Relaxed structures from a DFT study of P on Mo's site at the 1/2⟨111⟩ screw dislocation in Mo (Im-3m)

They can include metastable forms and reference structures, such as a clean host or a free molecule. Learned potentials proposed many of the starting structures, and made any amorphous part.

The defect in the dipole's cell (Mo692P), relaxed in PBEsol with the first 510 atoms held:
693
Lattice="26.8772 -24.396 1.3538 26.8772 24.396 -1.3538 0 0 8.1315" pbc="T T T"
Mo 27.551 21.079 -1.038
Mo 37.763 12.198 -0.619
Mo 14.741 12.197 -0.55
Mo 18.612 9.994 -0.378
Mo 18.611 14.401 -0.379
Mo 33.944 14.419 -0.445
Mo 18.619 5.584 -0.28
Mo 22.465 7.778 -0.258
Mo 30.125 7.75 -0.296
Mo 26.304 9.98 -0.275
Mo 22.466 12.197 -0.3
Mo 30.128 12.197 -0.337
Mo 26.304 14.414 -0.275
Mo 22.464 16.616 -0.258
Mo 30.125 16.645 -0.294
Mo 26.291 5.543 -0.197
Mo 26.291 18.851 -0.195
Mo 30.104 21.093 -0.162
Mo 18.591 1.157 -0.052
Mo 9.552 3.385 -0.087
Mo 22.445 3.35 -0.132
Mo 26.25 1.105 -0.048
Mo 26.25 23.29 -0.046
Mo 9.573 7.785 0.066
Mo 18.54 -3.298 0.217
Mo 14.756 -1.093 0.219
Mo 13.46 5.582 0.335
Mo 13.452 9.99 0.295
Mo 36.489 14.414 0.348
Mo 4.481 -1.073 0.375
Mo 50.574 -1.123 0.409
Mo 14.707 -5.544 0.492
Mo 8.275 1.167 0.533
Mo 17.328 7.789 0.514
Mo 17.321 12.197 0.467
Mo 32.672 12.197 0.495
Mo 32.671 16.646 0.538
Mo 37.745 -9.991 0.606
Mo 4.43 3.369 0.609
Mo 21.183 9.991 0.593
Mo 28.854 9.975 0.601
Mo 25.027 12.197 0.622
Mo 21.183 14.403 0.593
Mo 28.854 14.42 0.602
Mo 10.887 -7.77 0.749
Mo 13.476 1.164 0.683
Mo 17.332 3.379 0.684
Mo 28.844 5.531 0.683
Mo 21.181 5.573 0.682
Mo 25.023 7.767 0.661
Mo 25.022 16.627 0.661
Mo 21.18 18.821 0.681
Mo 28.843 18.864 0.685
Mo 10.882 -3.336 0.824
Mo 24.998 3.333 0.777
Mo 8.274 5.585 0.841
Mo 24.997 21.062 0.779
Mo 24.946 -1.106 0.948
Mo 21.143 1.14 0.86
Mo 7.066 -5.528 0.996
Mo 28.752 -3.35 1.032
Mo 17.288 -1.068 1.019
Mo 24.905 -18.852 1.096
Mo 24.905 -5.544 1.097
Mo 21.092 -3.304 1.065
Mo 12.16 3.405 1.129
Mo 12.16 7.783 1.13
Mo 32.578 -18.811 1.182
Mo 21.071 -16.646 1.194
Mo 28.732 -16.617 1.158
Mo 24.893 -14.415 1.175
Mo 21.069 -12.198 1.237
Mo 28.731 -12.198 1.2
Mo 24.893 -9.98 1.175
Mo 21.071 -7.75 1.196
Mo 28.732 -7.779 1.159
Mo 49.321 -3.351 1.222
Mo 7.031 -1.067 1.238
Mo 32.585 -14.402 1.279
Mo 17.252 -9.977 1.346
Mo 32.585 -9.994 1.279
Mo 17.254 -5.528 1.26
Mo 16.033 9.992 1.327
Mo 35.216 12.198 1.302
Mo 16.033 14.403 1.326
Mo 35.217 16.638 1.335
Mo 36.455 -12.198 1.45
Mo 13.438 -3.337 1.432
Mo 3.176 1.141 1.397
Mo 16.046 5.584 1.418
Mo 31.4 9.973 1.448
Mo 31.4 14.422 1.449
Mo 13.434 -12.198 1.52
Mo 13.433 -7.771 1.506
Mo 19.9 7.787 1.502
Mo 23.747 9.985 1.53
Mo 19.897 12.197 1.456
Mo 27.58 12.197 1.513
Mo 23.747 14.409 1.53
Mo 19.899 16.607 1.502
Mo 31.394 18.871 1.538
Mo 40.328 -9.991 1.648
Mo 10.846 1.166 1.581
Mo 6.988 3.379 1.576
Mo 19.891 3.368 1.649
Mo 23.737 5.558 1.61
Mo 27.576 7.757 1.552
Mo 27.576 16.637 1.553
Mo 23.736 18.836 1.611
Mo 16.045 1.166 1.726
Mo 27.551 3.316 1.671
Mo 27.551 21.079 1.672
Mo 27.5 -23.273 1.845
Mo 9.613 -5.544 1.763
Mo 27.5 -1.123 1.845
Mo 23.697 1.122 1.766
Mo 23.645 -21.079 1.938
Mo 23.645 -3.317 1.94
Mo 19.838 -1.074 1.882
Mo 10.861 5.582 1.923
Mo 27.46 -18.837 2
Mo 27.46 -5.559 2.001
Mo 5.78 -3.297 2.04
Mo 9.564 -1.092 2.039
Mo 23.621 -16.638 2.058
Mo 31.297 -16.608 2.109
Mo 27.449 -14.409 2.081
Mo 23.616 -12.198 2.098
Mo 27.449 -9.986 2.081
Mo 23.62 -7.758 2.059
Mo 31.297 -7.788 2.109
Mo 19.802 -5.525 2.075
Mo 15.989 -3.308 2.129
Mo 37.763 12.198 2.091
Mo 19.796 -14.423 2.162
Mo 31.3 -12.198 2.155
Mo 19.796 -9.974 2.163
Mo 1.927 -1.089 2.201
Mo 14.747 7.785 2.193
Mo 14.741 12.197 2.161
Mo 35.164 -14.403 2.285
Mo 15.981 -12.198 2.309
Mo 35.163 -9.993 2.284
Mo 15.98 -7.759 2.277
Mo 51.823 1.105 2.303
Mo 5.729 1.157 2.31
Mo 14.768 3.384 2.347
Mo 18.612 9.994 2.332
Mo 18.611 14.401 2.332
Mo 33.944 14.419 2.266
Mo 18.619 5.584 2.431
Mo 30.125 7.75 2.415
Mo 26.304 9.98 2.436
Mo 22.466 12.197 2.411
Mo 30.128 12.197 2.373
Mo 26.304 14.414 2.436
Mo 30.125 16.645 2.417
Mo 39.037 -12.198 2.483
Mo 12.16 -9.986 2.483
Mo 12.16 -5.555 2.483
Mo 12.159 -1.109 2.486
Mo 26.291 5.543 2.514
Mo 22.465 7.778 2.452
Mo 22.464 16.616 2.452
Mo 26.291 18.851 2.515
Mo 30.104 21.093 2.549
Mo 9.552 3.385 2.624
Mo 22.445 3.35 2.579
Mo 26.25 1.105 2.663
Mo 18.591 1.157 2.659
Mo 26.25 23.29 2.665
Mo 26.199 -21.062 2.832
Mo 8.331 -3.307 2.838
Mo 26.198 -3.333 2.834
Mo 22.392 -1.089 2.766
Mo 9.573 7.785 2.777
Mo 22.353 -18.865 2.926
Mo 30.016 -18.822 2.929
Mo 26.174 -16.628 2.949
Mo 26.174 -7.768 2.95
Mo 30.016 -5.574 2.929
Mo 22.352 -5.531 2.928
Mo 18.54 -3.298 2.928
Mo 14.756 -1.093 2.93
Mo 22.342 -14.42 3.009
Mo 30.013 -14.404 3.018
Mo 26.17 -12.198 2.989
Mo 22.342 -9.975 3.01
Mo 30.013 -9.992 3.018
Mo 13.46 5.582 3.046
Mo 13.452 9.99 3.005
Mo 33.869 -16.606 3.099
Mo 18.525 -12.198 3.116
Mo 33.875 -12.198 3.144
Mo 18.525 -7.75 3.074
Mo 4.481 -1.073 3.086
Mo 50.574 -1.123 3.12
Mo 36.489 14.414 3.059
Mo 14.707 -5.544 3.203
Mo 8.275 1.167 3.243
Mo 17.328 7.789 3.224
Mo 17.321 12.197 3.178
Mo 32.672 12.197 3.205
Mo 32.671 16.646 3.249
Mo 37.745 -14.406 3.317
Mo 14.708 -9.982 3.263
Mo 37.745 -9.991 3.316
Mo 4.43 3.369 3.32
Mo 21.183 9.991 3.303
Mo 28.854 9.975 3.312
Mo 25.027 12.197 3.332
Mo 21.183 14.403 3.303
Mo 28.854 14.42 3.313
Mo 13.476 1.164 3.394
Mo 17.332 3.379 3.394
Mo 28.844 5.531 3.393
Mo 21.181 5.573 3.393
Mo 25.023 7.767 3.371
Mo 25.022 16.627 3.372
Mo 21.18 18.821 3.392
Mo 28.844 18.864 3.396
Mo 10.887 -7.77 3.459
Mo 10.882 -3.336 3.535
Mo 24.998 3.333 3.488
Mo 24.997 21.062 3.489
Mo 21.143 1.14 3.571
Mo 8.274 5.585 3.552
Mo 28.753 -21.045 3.743
Mo 7.066 -5.528 3.707
Mo 28.752 -3.35 3.743
Mo 17.288 -1.068 3.73
Mo 24.946 -1.106 3.658
Mo 24.905 -18.852 3.806
Mo 24.905 -5.544 3.808
Mo 21.092 -3.304 3.775
Mo 12.16 3.405 3.839
Mo 12.16 7.783 3.84
Mo 32.578 -18.811 3.893
Mo 21.071 -16.646 3.905
Mo 28.732 -16.617 3.869
Mo 24.893 -14.415 3.885
Mo 21.069 -12.198 3.948
Mo 28.731 -12.198 3.911
Mo 24.893 -9.98 3.886
Mo 21.071 -7.75 3.906
Mo 28.732 -7.779 3.869
Mo 49.321 -3.351 3.932
Mo 7.031 -1.067 3.949
Mo 32.585 -14.402 3.989
Mo 32.585 -9.994 3.989
Mo 17.254 -5.528 3.97
Mo 16.033 9.992 4.037
Mo 35.216 12.198 4.013
Mo 16.033 14.403 4.036
Mo 35.217 16.638 4.045
Mo 17.253 -9.977 4.056
Mo 13.438 -3.337 4.143
Mo 3.176 1.141 4.108
Mo 16.046 5.584 4.129
Mo 13.434 -12.198 4.23
Mo 36.455 -12.198 4.161
Mo 13.433 -7.771 4.217
Mo 19.9 7.787 4.213
Mo 23.747 9.985 4.24
Mo 31.4 9.973 4.158
Mo 19.897 12.197 4.166
Mo 27.58 12.197 4.223
Mo 23.747 14.409 4.24
Mo 31.4 14.422 4.159
Mo 19.899 16.607 4.212
Mo 31.394 18.871 4.248
Mo 10.846 1.166 4.292
Mo 6.988 3.379 4.286
Mo 23.737 5.558 4.321
Mo 27.576 7.757 4.262
Mo 27.576 16.637 4.264
Mo 23.736 18.836 4.321
Mo 40.328 -9.991 4.359
Mo 16.045 1.166 4.437
Mo 27.551 3.316 4.381
Mo 19.891 3.368 4.359
Mo 27.551 21.079 4.383
Mo 9.613 -5.544 4.473
Mo 23.697 1.122 4.476
Mo 27.5 -23.273 4.556
Mo 23.645 -21.079 4.649
Mo 19.838 -1.074 4.593
Mo 27.5 -1.123 4.556
Mo 10.861 5.582 4.634
Mo 27.46 -18.837 4.71
Mo 27.46 -5.559 4.711
Mo 23.645 -3.317 4.651
Mo 9.564 -1.092 4.749
Mo 23.621 -16.638 4.768
Mo 31.297 -16.608 4.82
Mo 27.449 -14.409 4.792
Mo 23.616 -12.198 4.809
Mo 27.449 -9.986 4.792
Mo 23.62 -7.758 4.77
Mo 31.297 -7.788 4.819
Mo 19.802 -5.525 4.785
Mo 5.78 -3.298 4.751
Mo 15.989 -3.308 4.839
Mo 37.763 12.198 4.802
Mo 19.796 -14.423 4.873
Mo 31.3 -12.198 4.865
Mo 19.796 -9.974 4.874
Mo 1.927 -1.089 4.911
Mo 14.747 7.785 4.903
Mo 14.741 12.197 4.871
Mo 35.164 -14.403 4.996
Mo 15.981 -12.198 5.019
Mo 35.163 -9.993 4.995
Mo 15.98 -7.759 4.987
Mo 51.823 1.105 5.013
Mo 5.729 1.157 5.021
Mo 18.612 9.994 5.043
Mo 18.611 14.401 5.042
Mo 33.944 14.419 4.976
Mo 14.768 3.384 5.058
Mo 18.619 5.584 5.141
Mo 30.125 7.75 5.125
Mo 26.304 9.98 5.146
Mo 22.466 12.197 5.121
Mo 30.128 12.197 5.084
Mo 26.304 14.414 5.146
Mo 30.125 16.645 5.127
Mo 39.037 -12.198 5.193
Mo 12.16 -9.986 5.193
Mo 12.16 -5.555 5.193
Mo 12.159 -1.109 5.196
Mo 26.291 5.543 5.224
Mo 22.465 7.778 5.163
Mo 22.464 16.616 5.163
Mo 26.291 18.851 5.226
Mo 9.552 3.385 5.334
Mo 22.445 3.35 5.289
Mo 30.104 21.093 5.259
Mo 26.25 1.105 5.373
Mo 18.591 1.157 5.369
Mo 26.25 23.29 5.375
Mo 26.199 -21.062 5.543
Mo 8.331 -3.307 5.549
Mo 26.198 -3.333 5.544
Mo 22.392 -1.089 5.476
Mo 9.573 7.785 5.487
Mo 22.353 -18.865 5.636
Mo 30.016 -18.822 5.64
Mo 30.016 -5.574 5.639
Mo 22.352 -5.531 5.639
Mo 18.54 -3.298 5.638
Mo 14.756 -1.093 5.64
Mo 26.174 -16.628 5.66
Mo 22.342 -14.42 5.719
Mo 30.013 -14.404 5.729
Mo 26.17 -12.198 5.7
Mo 22.342 -9.975 5.72
Mo 30.013 -9.992 5.729
Mo 26.174 -7.768 5.661
Mo 13.452 9.99 5.716
Mo 33.869 -16.606 5.809
Mo 18.525 -12.198 5.827
Mo 18.525 -7.75 5.785
Mo 4.481 -1.073 5.796
Mo 50.574 -1.123 5.83
Mo 13.46 5.582 5.756
Mo 36.489 14.414 5.769
Mo 33.875 -12.198 5.854
Mo 14.707 -5.544 5.913
Mo 17.328 7.789 5.935
Mo 17.321 12.197 5.888
Mo 32.672 12.197 5.916
Mo 37.745 -14.406 6.027
Mo 14.708 -9.982 5.973
Mo 37.745 -9.991 6.027
Mo 8.275 1.167 5.954
Mo 4.43 3.369 6.03
Mo 21.183 9.991 6.014
Mo 28.854 9.975 6.022
Mo 25.027 12.197 6.043
Mo 21.183 14.403 6.014
Mo 28.854 14.42 6.024
Mo 32.671 16.646 5.96
Mo 13.476 1.164 6.105
Mo 17.332 3.379 6.105
Mo 28.844 5.531 6.104
Mo 21.181 5.573 6.103
Mo 25.023 7.767 6.082
Mo 25.022 16.627 6.083
Mo 21.18 18.821 6.103
Mo 28.844 18.864 6.107
Mo 10.887 -7.77 6.17
Mo 10.882 -3.336 6.245
Mo 24.998 3.333 6.198
Mo 24.997 21.062 6.2
Mo 21.143 1.14 6.281
Mo 8.274 5.585 6.262
Mo 7.066 -5.528 6.417
Mo 17.288 -1.068 6.44
Mo 24.946 -1.106 6.369
Mo 28.753 -21.045 6.454
Mo 24.905 -18.852 6.517
Mo 24.905 -5.544 6.518
Mo 28.752 -3.35 6.453
Mo 21.092 -3.304 6.486
Mo 32.578 -18.811 6.603
Mo 21.071 -16.646 6.615
Mo 28.732 -16.617 6.579
Mo 24.893 -14.415 6.596
Mo 28.731 -12.198 6.621
Mo 24.893 -9.98 6.596
Mo 21.071 -7.75 6.617
Mo 28.732 -7.779 6.58
Mo 49.321 -3.351 6.643
Mo 12.16 3.405 6.55
Mo 12.16 7.783 6.551
Mo 32.585 -14.402 6.7
Mo 21.069 -12.198 6.658
Mo 32.585 -9.994 6.7
Mo 17.254 -5.528 6.681
Mo 7.031 -1.067 6.659
Mo 16.033 9.992 6.748
Mo 35.216 12.198 6.724
Mo 16.033 14.403 6.747
Mo 17.253 -9.977 6.767
Mo 3.176 1.141 6.819
Mo 16.046 5.584 6.839
Mo 35.217 16.638 6.756
Mo 13.434 -12.198 6.941
Mo 36.455 -12.198 6.871
Mo 13.433 -7.771 6.927
Mo 13.438 -3.337 6.854
Mo 19.9 7.787 6.924
Mo 31.4 9.973 6.869
Mo 19.897 12.197 6.877
Mo 27.58 12.197 6.934
Mo 31.4 14.422 6.87
Mo 19.899 16.607 6.923
Mo 10.846 1.166 7.003
Mo 6.988 3.379 6.997
Mo 23.737 5.558 7.032
Mo 27.576 7.757 6.973
Mo 23.747 9.985 6.951
Mo 23.747 14.409 6.951
Mo 27.576 16.637 6.974
Mo 23.736 18.836 7.032
Mo 31.394 18.871 6.959
Mo 40.328 -9.991 7.069
Mo 16.045 1.166 7.148
Mo 27.551 3.316 7.092
Mo 19.891 3.368 7.07
Mo 9.613 -5.544 7.184
Mo 23.697 1.122 7.187
Mo 27.5 -23.273 7.266
Mo 19.838 -1.074 7.304
Mo 27.5 -1.123 7.266
Mo 10.861 5.582 7.345
Mo 23.645 -21.079 7.359
Mo 27.46 -18.837 7.421
Mo 27.46 -5.559 7.421
Mo 23.645 -3.317 7.361
Mo 23.621 -16.638 7.479
Mo 31.297 -16.608 7.53
Mo 27.449 -14.409 7.502
Mo 23.616 -12.198 7.519
Mo 27.449 -9.986 7.502
Mo 23.62 -7.758 7.48
Mo 31.297 -7.788 7.529
Mo 19.802 -5.525 7.496
Mo 5.78 -3.297 7.462
Mo 15.989 -3.308 7.55
Mo 9.564 -1.092 7.46
Mo 19.796 -14.423 7.583
Mo 31.3 -12.198 7.575
Mo 19.796 -9.974 7.584
Mo 1.927 -1.089 7.622
Mo 14.747 7.785 7.614
Mo 35.164 -14.403 7.705
Mo 15.981 -12.198 7.729
Mo 35.163 -9.993 7.705
Mo 15.98 -7.759 7.698
Mo 51.823 1.105 7.724
Mo 5.729 1.157 7.732
Mo 14.768 3.384 7.769
Mo 39.037 -12.198 7.903
Mo 12.16 -9.986 7.904
Mo 12.16 -5.555 7.904
Mo 12.159 -1.109 7.907
Mo 22.392 -1.089 8.187
Mo 26.199 -21.062 8.253
Mo 22.353 -18.865 8.346
Mo 30.016 -5.574 8.349
Mo 22.352 -5.531 8.349
Mo 8.33 -3.307 8.26
Mo 26.198 -3.333 8.254
Mo 30.016 -18.822 8.35
Mo 26.174 -16.628 8.37
Mo 22.342 -14.42 8.429
Mo 30.013 -14.404 8.439
Mo 26.17 -12.198 8.41
Mo 22.342 -9.975 8.43
Mo 30.013 -9.992 8.439
Mo 26.174 -7.768 8.371
Mo 33.869 -16.606 8.519
Mo 18.525 -12.198 8.537
Mo 18.525 -7.75 8.495
Mo 33.875 -12.198 8.564
Mo 37.745 -14.406 8.737
Mo 14.708 -9.982 8.684
Mo 28.753 -21.045 9.164
Mo 33.946 9.973 -0.441
Mo 30.105 3.303 -0.158
Mo 44.129 5.521 -0.109
Mo 40.298 3.283 0.075
Mo 40.309 7.762 0.148
Mo 33.869 -3.374 0.231
Mo 46.767 -3.369 0.284
Mo 42.919 -1.164 0.338
Mo 37.78 -1.087 0.268
Mo 36.495 5.53 0.425
Mo 36.49 9.978 0.351
Mo 46.715 1.072 0.515
Mo 32.674 7.747 0.542
Mo 37.74 -5.571 0.57
Mo 32.656 3.293 0.699
Mo 42.869 3.299 0.739
Mo 46.677 5.522 0.712
Mo 41.621 -7.782 0.831
Mo 28.804 1.088 0.85
Mo 36.516 1.096 0.77
Mo 42.851 7.749 0.914
Mo 41.634 -3.364 0.978
Mo 32.611 -1.157 0.968
Mo 45.492 -5.584 1.067
P 39.035 1.225 1.138
Mo 39.036 5.553 1.129
Mo 39.037 9.981 1.129
Mo 32.581 -5.583 1.185
Mo 17.252 -14.421 1.342
Mo 36.439 -3.363 1.271
Mo 45.462 -1.157 1.284
Mo 35.222 7.749 1.343
Mo 36.453 -7.781 1.421
Mo 49.27 1.088 1.405
Mo 41.559 1.096 1.48
Mo 35.205 3.299 1.515
Mo 31.397 5.522 1.542
Mo 45.418 3.292 1.554
Mo 40.333 -5.572 1.681
Mo 31.359 1.073 1.739
Mo 41.578 5.531 1.832
Mo 44.202 -7.787 1.863
Mo 35.153 -1.164 1.912
Mo 41.584 9.978 1.907
Mo 31.307 -3.368 1.969
Mo 44.204 -3.374 2.02
Mo 40.291 -1.088 1.978
Mo 37.765 7.763 2.109
Mo 35.156 -5.579 2.203
Mo 48.021 -1.142 2.207
Mo 37.775 3.281 2.185
Mo 44.154 1.067 2.339
Mo 33.945 9.975 2.268
Mo 47.968 3.302 2.412
Mo 33.945 5.521 2.365
Mo 39.037 -7.779 2.482
Mo 39.04 -3.385 2.486
Mo 33.902 1.063 2.615
Mo 30.104 3.303 2.552
Mo 44.127 5.523 2.601
Mo 42.916 -5.579 2.759
Mo 30.054 -1.141 2.757
Mo 40.313 3.328 2.776
Mo 33.867 -3.379 2.938
Mo 40.309 7.761 2.86
Mo 46.765 -3.369 2.994
Mo 37.688 -1.176 2.984
Mo 42.896 -1.152 3.033
Mo 18.522 -16.649 3.067
Mo 33.871 -7.788 3.101
Mo 36.489 5.53 3.135
Mo 36.491 9.978 3.062
Mo 46.718 1.071 3.223
Mo 37.739 -5.571 3.275
Mo 32.675 7.747 3.252
Mo 32.654 3.294 3.411
Mo 46.678 5.523 3.422
Mo 41.622 -7.782 3.541
Mo 36.387 1.062 3.503
Mo 42.867 3.298 3.452
Mo 28.803 1.088 3.559
Mo 42.852 7.75 3.626
Mo 41.629 -3.363 3.666
Mo 32.603 -1.158 3.679
Mo 45.492 -5.582 3.777
Mo 39.007 1.1 3.806
Mo 39.027 5.536 3.839
Mo 39.037 9.981 3.84
Mo 32.581 -5.582 3.896
Mo 36.437 -3.372 3.989
Mo 45.467 -1.156 3.987
Mo 17.251 -14.423 4.052
Mo 36.451 -7.782 4.132
Mo 49.269 1.087 4.115
Mo 35.219 7.754 4.054
Mo 41.63 1.078 4.214
Mo 35.204 3.302 4.222
Mo 45.413 3.291 4.263
Mo 31.395 5.523 4.254
Mo 40.335 -5.575 4.393
Mo 31.358 1.071 4.453
Mo 41.573 5.524 4.541
Mo 44.202 -7.787 4.573
Mo 35.137 -1.18 4.639
Mo 41.583 9.978 4.616
Mo 31.31 -3.366 4.681
Mo 44.2 -3.375 4.726
Mo 40.34 -1.163 4.695
Mo 37.764 7.756 4.818
Mo 35.156 -5.58 4.914
Mo 48.022 -1.143 4.918
Mo 37.758 3.308 4.904
Mo 44.17 1.06 5.047
Mo 33.946 9.974 4.979
Mo 47.969 3.302 5.123
Mo 33.948 5.522 5.076
Mo 39.037 -7.779 5.192
Mo 39.037 -3.399 5.192
Mo 33.904 1.06 5.337
Mo 30.104 3.303 5.263
Mo 44.125 5.522 5.311
Mo 42.917 -5.58 5.469
Mo 30.052 -1.142 5.467
Mo 40.316 3.307 5.486
Mo 40.309 7.756 5.571
Mo 33.873 -3.375 5.656
Mo 46.763 -3.367 5.704
Mo 37.732 -1.159 5.681
Mo 42.937 -1.181 5.742
Mo 18.523 -16.649 5.777
Mo 33.872 -7.787 5.811
Mo 36.5 5.524 5.848
Mo 36.491 9.978 5.773
Mo 46.716 1.071 5.932
Mo 37.738 -5.575 5.99
Mo 32.674 7.747 5.964
Mo 32.661 3.292 6.122
Mo 46.679 5.523 6.133
Mo 36.446 1.08 6.169
Mo 42.87 3.302 6.164
Mo 41.622 -7.783 6.251
Mo 28.805 1.087 6.271
Mo 42.855 7.753 6.335
Mo 41.637 -3.373 6.392
Mo 32.608 -1.155 6.397
Mo 45.492 -5.583 6.487
Mo 39.037 9.981 6.549
Mo 32.581 -5.582 6.606
Mo 39.065 1.101 6.598
Mo 39.046 5.537 6.551
Mo 36.444 -3.363 6.715
Mo 45.471 -1.158 6.705
Mo 17.251 -14.422 6.763
Mo 36.452 -7.782 6.843
Mo 49.271 1.088 6.827
Mo 35.221 7.75 6.762
Mo 41.687 1.061 6.881
Mo 35.207 3.298 6.934
Mo 45.42 3.294 6.974
Mo 31.396 5.523 6.964
Mo 40.334 -5.571 7.108
Mo 31.356 1.072 7.162
Mo 44.202 -7.788 7.283
Mo 35.178 -1.152 7.349
Mo 41.585 5.531 7.254
Mo 41.584 9.977 7.327
Mo 31.308 -3.368 7.39
Mo 44.207 -3.379 7.445
Mo 40.385 -1.181 7.389
Mo 37.765 7.761 7.529
Mo 35.157 -5.578 7.623
Mo 48.02 -1.142 7.629
Mo 37.761 3.329 7.613
Mo 44.172 1.063 7.769
Mo 47.969 3.302 7.833
Mo 33.946 5.523 7.786
Mo 39.037 -7.779 7.902
Mo 39.034 -3.386 7.898
Mo 33.92 1.068 8.045
Mo 42.918 -5.58 8.18
Mo 30.054 -1.142 8.178
Mo 18.522 -16.649 8.489
Mo 33.872 -7.786 8.521
